Relaxed structures from a DFT study of Mo on Ta's site in Ta (Im-3m)

They can include metastable forms and reference structures, such as a clean host or a free molecule. Learned potentials proposed many of the starting structures, and made any amorphous part.

A periodic cell (MoTa215), relaxed in r2SCAN:
216
Lattice="-9.9163 9.9163 9.9163 9.9163 -9.9163 9.9163 9.9163 9.9163 -9.9163" pbc="T T T"
Ta 8.297 8.297 -8.297
Ta 6.618 6.618 -6.618
Ta 9.916 6.62 -6.62
Ta 6.62 9.916 -6.62
Ta 4.958 4.958 -4.958
Ta 8.264 4.961 -4.961
Ta 11.569 4.961 -4.961
Ta 4.961 8.264 -4.961
Ta 8.262 8.262 -4.959
Ta 4.961 11.569 -4.961
Ta 3.298 3.298 -3.298
Ta 6.609 3.306 -3.306
Ta 9.916 3.307 -3.307
Ta 13.223 3.306 -3.306
Ta 3.306 6.609 -3.306
Ta 6.611 6.611 -3.307
Ta 9.916 6.613 -3.307
Ta 3.307 9.916 -3.307
Ta 6.613 9.916 -3.307
Ta 3.306 13.223 -3.306
Ta 4.957 1.655 -1.655
Ta 8.267 1.654 -1.654
Ta 11.566 1.654 -1.654
Ta 14.875 1.655 -1.655
Ta 1.655 4.957 -1.655
Ta 4.955 4.955 -1.653
Ta 8.262 4.958 -1.654
Ta 11.57 4.958 -1.654
Ta 1.654 8.267 -1.654
Ta 4.958 8.262 -1.654
Ta 1.654 11.566 -1.654
Ta 4.958 11.57 -1.654
Ta 1.655 14.875 -1.655
Ta 1.619 1.619 -1.619
Ta 8.263 8.263 -1.649
Mo 0 0 0
Ta 3.338 0 0
Ta 6.611 0 0
Ta 9.916 0 0
Ta 13.221 0 0
Ta 16.495 0 0
Ta 0 3.338 0
Ta 3.297 3.297 0
Ta 6.609 3.304 0
Ta 9.916 3.308 0
Ta 13.223 3.304 0
Ta 0 6.611 0
Ta 3.304 6.609 0
Ta 6.609 6.609 0
Ta 9.916 6.608 0
Ta 0 9.916 0
Ta 3.308 9.916 0
Ta 6.608 9.916 0
Ta 0 13.221 0
Ta 3.304 13.223 0
Ta 0 16.495 0
Ta 1.619 -1.619 1.619
Ta -1.619 1.619 1.619
Ta 1.619 1.619 1.619
Ta 8.263 8.263 1.649
Ta 4.957 -1.655 1.655
Ta 8.267 -1.654 1.654
Ta 11.566 -1.654 1.654
Ta 14.875 -1.655 1.655
Ta 4.957 1.655 1.655
Ta 8.267 1.654 1.654
Ta 11.566 1.654 1.654
Ta 14.875 1.655 1.655
Ta -1.655 4.957 1.655
Ta 1.655 4.957 1.655
Ta 4.955 4.955 1.653
Ta 8.262 4.958 1.654
Ta 11.57 4.958 1.654
Ta -1.654 8.267 1.654
Ta 1.654 8.267 1.654
Ta 4.958 8.262 1.654
Ta -1.654 11.566 1.654
Ta 1.654 11.566 1.654
Ta 4.958 11.57 1.654
Ta -1.655 14.875 1.655
Ta 1.655 14.875 1.655
Ta 3.298 -3.298 3.298
Ta 6.609 -3.306 3.306
Ta 9.916 -3.307 3.307
Ta 13.223 -3.306 3.306
Ta 0 0 3.338
Ta 3.297 0 3.297
Ta 6.609 0 3.304
Ta 9.916 0 3.308
Ta 13.223 0 3.304
Ta -3.298 3.298 3.298
Ta 0 3.297 3.297
Ta 3.298 3.298 3.298
Ta 6.609 3.306 3.306
Ta 9.916 3.307 3.307
Ta 13.223 3.306 3.306
Ta -3.306 6.609 3.306
Ta 0 6.609 3.304
Ta 3.306 6.609 3.306
Ta 6.611 6.611 3.307
Ta 9.916 6.613 3.307
Ta -3.307 9.916 3.307
Ta 0 9.916 3.308
Ta 3.307 9.916 3.307
Ta 6.613 9.916 3.307
Ta -3.306 13.223 3.306
Ta 0 13.223 3.304
Ta 3.306 13.223 3.306
Ta 4.958 -4.958 4.958
Ta 8.264 -4.961 4.961
Ta 11.569 -4.961 4.961
Ta 1.655 -1.655 4.957
Ta 4.955 -1.653 4.955
Ta 8.262 -1.654 4.958
Ta 11.57 -1.654 4.958
Ta -1.655 1.655 4.957
Ta 1.655 1.655 4.957
Ta 4.955 1.653 4.955
Ta 8.262 1.654 4.958
Ta 11.57 1.654 4.958
Ta -4.958 4.958 4.958
Ta -1.653 4.955 4.955
Ta 1.653 4.955 4.955
Ta 4.958 4.958 4.958
Ta 8.264 4.961 4.961
Ta 11.569 4.961 4.961
Ta -4.961 8.264 4.961
Ta -1.654 8.262 4.958
Ta 1.654 8.262 4.958
Ta 4.961 8.264 4.961
Ta 8.262 8.262 4.959
Ta -4.961 11.569 4.961
Ta -1.654 11.57 4.958
Ta 1.654 11.57 4.958
Ta 4.961 11.569 4.961
Ta 6.618 -6.618 6.618
Ta 9.916 -6.62 6.62
Ta 3.306 -3.306 6.609
Ta 6.611 -3.307 6.611
Ta 9.916 -3.307 6.613
Ta 0 0 6.611
Ta 3.304 0 6.609
Ta 6.609 0 6.609
Ta 9.916 0 6.608
Ta -3.306 3.306 6.609
Ta 0 3.304 6.609
Ta 3.306 3.306 6.609
Ta 6.611 3.307 6.611
Ta 9.916 3.307 6.613
Ta -6.618 6.618 6.618
Ta -3.307 6.611 6.611
Ta 0 6.609 6.609
Ta 3.307 6.611 6.611
Ta 6.618 6.618 6.618
Ta 9.916 6.62 6.62
Ta -6.62 9.916 6.62
Ta -3.307 9.916 6.613
Ta 0 9.916 6.608
Ta 3.307 9.916 6.613
Ta 6.62 9.916 6.62
Ta 8.297 -8.297 8.297
Ta 4.961 -4.961 8.264
Ta 8.262 -4.959 8.262
Ta 1.654 -1.654 8.267
Ta 4.958 -1.654 8.262
Ta 8.263 -1.649 8.263
Ta 8.263 1.649 8.263
Ta -1.654 1.654 8.267
Ta 1.654 1.654 8.267
Ta 4.958 1.654 8.262
Ta -4.961 4.961 8.264
Ta -1.654 4.958 8.262
Ta 1.654 4.958 8.262
Ta 4.961 4.961 8.264
Ta 8.262 4.959 8.262
Ta -8.297 8.297 8.297
Ta -4.959 8.262 8.262
Ta -1.649 8.263 8.263
Ta 1.649 8.263 8.263
Ta 4.959 8.262 8.262
Ta 8.297 8.297 8.297
Ta 6.62 -6.62 9.916
Ta 3.307 -3.307 9.916
Ta 6.613 -3.307 9.916
Ta 0 0 9.916
Ta 3.308 0 9.916
Ta 6.608 0 9.916
Ta -3.307 3.307 9.916
Ta 0 3.308 9.916
Ta 3.307 3.307 9.916
Ta 6.613 3.307 9.916
Ta -6.62 6.62 9.916
Ta -3.307 6.613 9.916
Ta 0 6.608 9.916
Ta 3.307 6.613 9.916
Ta 6.62 6.62 9.916
Ta 4.961 -4.961 11.569
Ta 1.654 -1.654 11.566
Ta 4.958 -1.654 11.57
Ta -1.654 1.654 11.566
Ta 1.654 1.654 11.566
Ta 4.958 1.654 11.57
Ta -4.961 4.961 11.569
Ta -1.654 4.958 11.57
Ta 1.654 4.958 11.57
Ta 4.961 4.961 11.569
Ta 3.306 -3.306 13.223
Ta 0 0 13.221
Ta 3.304 0 13.223
Ta -3.306 3.306 13.223
Ta 0 3.304 13.223
Ta 3.306 3.306 13.223
Ta 1.655 -1.655 14.875
Ta -1.655 1.655 14.875
Ta 1.655 1.655 14.875
Ta 0 0 16.495
